Relaxed point defects in Ti5Si4 (Pnma)

Each is one defect in a periodic cell, named by the atoms that it adds and removes. Nearby atoms may have rearranged, and its site needn't be the most stable one. Unless it was free, the lattice is the bulk crystal's, which may come from another functional.

Yb in place of one Ti atom (Si32Ti39Yb), relaxed in r2SCAN:
72
Lattice="-6.4884 0 6.6197 0 0 13.2394 0 12.6384 0" pbc="T T T"
Ti -1.041 1.611 1.135
Ti -1.044 4.74 1.128
Ti -0.013 7.537 2.141
Si -1.942 9.477 2.37
Si -2.201 0.455 3.025
Si -2.113 5.843 3.085
Ti -2.188 3.181 3.271
Si -0.257 9.489 4.019
Yb -0.004 1.141 4.448
Ti -2.206 7.914 4.453
Ti -2.225 11.047 4.465
Ti -3.261 1.213 5.45
Ti -3.244 5.134 5.45
Si -1.324 3.207 5.688
Si -3.501 9.47 5.907
Si -1.13 6.805 6.394
Si -1.141 12.104 6.454
Ti -5.422 3.17 6.633
Ti -1.067 9.461 6.603
Si -5.362 5.843 6.842
Si -5.365 0.485 6.854
Si -2.99 3.171 7.332
Si -5.18 9.461 7.558
Ti -1.031 1.601 7.769
Ti -1.04 4.743 7.772
Ti -3.253 7.528 7.79
Ti -3.249 11.397 7.793
Ti -6.487 11.384 8.724
Ti -4.254 1.601 8.777
Ti -4.262 4.747 8.775
Ti -0.012 7.524 8.761
Ti -0.012 11.408 8.786
Si -1.936 9.46 8.993
Si -6.217 3.201 9.18
Si -2.098 0.479 9.711
Si -2.106 5.846 9.71
Ti -2.172 3.167 9.9
Ti -4.302 9.459 9.952
Si -4.318 12.098 10.123
Si -4.377 6.804 10.155
Si -0.247 9.469 10.647
Si -4.523 3.198 10.869
Ti -6.475 5.121 11.093
Ti -2.207 7.912 11.076
Ti -2.187 11.031 11.073
Ti -3.241 1.212 12.068
Ti -3.221 5.131 12.073
Ti -5.456 7.919 12.094
Ti -5.436 11.022 12.114
Si -1.304 3.168 12.289
Si -3.492 9.471 12.533
Si -1.128 6.814 13.016
Si -1.141 12.16 13.016
Ti -1.059 9.478 13.219
Ti -5.423 3.178 13.277
Si -5.335 0.439 13.521
Si -5.358 5.841 13.46
Si -2.991 3.169 13.946
Si -5.187 9.465 14.191
Ti -3.252 7.534 14.411
Ti -3.274 11.405 14.413
Ti -4.302 1.618 15.412
Ti -4.28 4.736 15.402
Si -6.238 3.174 15.842
Ti -4.308 9.479 16.576
Si -4.371 6.807 16.77
Si -4.397 12.159 16.78
Si -4.549 3.176 17.492
Ti -6.474 1.218 17.725
Ti -6.475 5.119 17.72
Ti -5.449 7.908 18.711
Ti -5.452 11.043 18.726

Yb in place of one Si atom (Si31Ti40Yb), relaxed in r2SCAN:
72
Lattice="-6.4884 0 6.6197 0 0 13.2394 0 12.6384 0" pbc="T T T"
Ti -1.043 1.582 1.11
Ti -1.04 4.744 1.149
Ti -0.025 7.555 2.153
Ti -0.147 11.34 2.201
Si -1.989 9.456 2.389
Si -2.108 0.449 3.029
Si -2.115 5.843 3.09
Ti -2.16 3.153 3.278
Si -0.287 9.464 4.045
Ti -2.232 7.902 4.474
Ti -2.239 11.051 4.467
Ti -2.984 1.337 5.298
Ti -3.225 5.112 5.454
Si -1.246 3.209 5.67
Si -3.513 9.468 5.915
Si -1.142 6.802 6.407
Si -1.101 12.159 6.383
Ti -1.077 9.473 6.602
Ti -5.418 3.267 6.654
Yb -5.098 0.418 6.821
Si -5.356 5.875 6.857
Si -2.991 3.159 7.297
Si -5.191 9.508 7.58
Ti -1.044 1.602 7.751
Ti -1.028 4.738 7.774
Ti -3.285 7.533 7.786
Ti -3.074 11.264 7.867
Ti -4.272 4.742 8.786
Ti -0.008 7.502 8.765
Ti -0.017 11.426 8.77
Ti -4.2 1.7 8.913
Si -1.932 9.381 9.009
Si -6.226 3.161 9.193
Si -2.096 0.441 9.685
Si -2.111 5.838 9.711
Ti -2.168 3.161 9.902
Ti -4.324 9.454 9.965
Si -4.414 12.127 10.057
Si -4.393 6.803 10.159
Si -0.291 9.438 10.636
Si -4.554 3.217 10.899
Ti -0.036 1.22 11.003
Ti -2.253 11.009 11.048
Ti -6.483 1.204 11.063
Ti -6.47 5.148 11.096
Ti -2.236 7.887 11.107
Ti -3.259 1.22 12.025
Ti -3.221 5.14 12.087
Ti -5.462 7.909 12.109
Ti -5.445 11.048 12.071
Si -1.289 3.169 12.289
Si -3.518 9.474 12.543
Si -1.134 6.815 13.038
Si -1.207 12.146 13.004
Ti -1.094 9.474 13.239
Ti -5.411 3.172 13.275
Si -5.351 0.486 13.451
Si -5.358 5.842 13.465
Si -2.98 3.167 13.938
Si -5.208 9.476 14.188
Ti -3.278 7.521 14.411
Ti -3.31 11.415 14.427
Ti -4.264 1.6 15.395
Ti -4.275 4.738 15.397
Si -6.219 3.169 15.83
Ti -4.339 9.494 16.59
Si -4.384 6.802 16.786
Si -4.421 12.218 16.857
Si -4.551 3.161 17.498
Ti -6.472 5.123 17.721
Ti -5.467 7.928 18.726
Ti -5.534 10.954 18.684
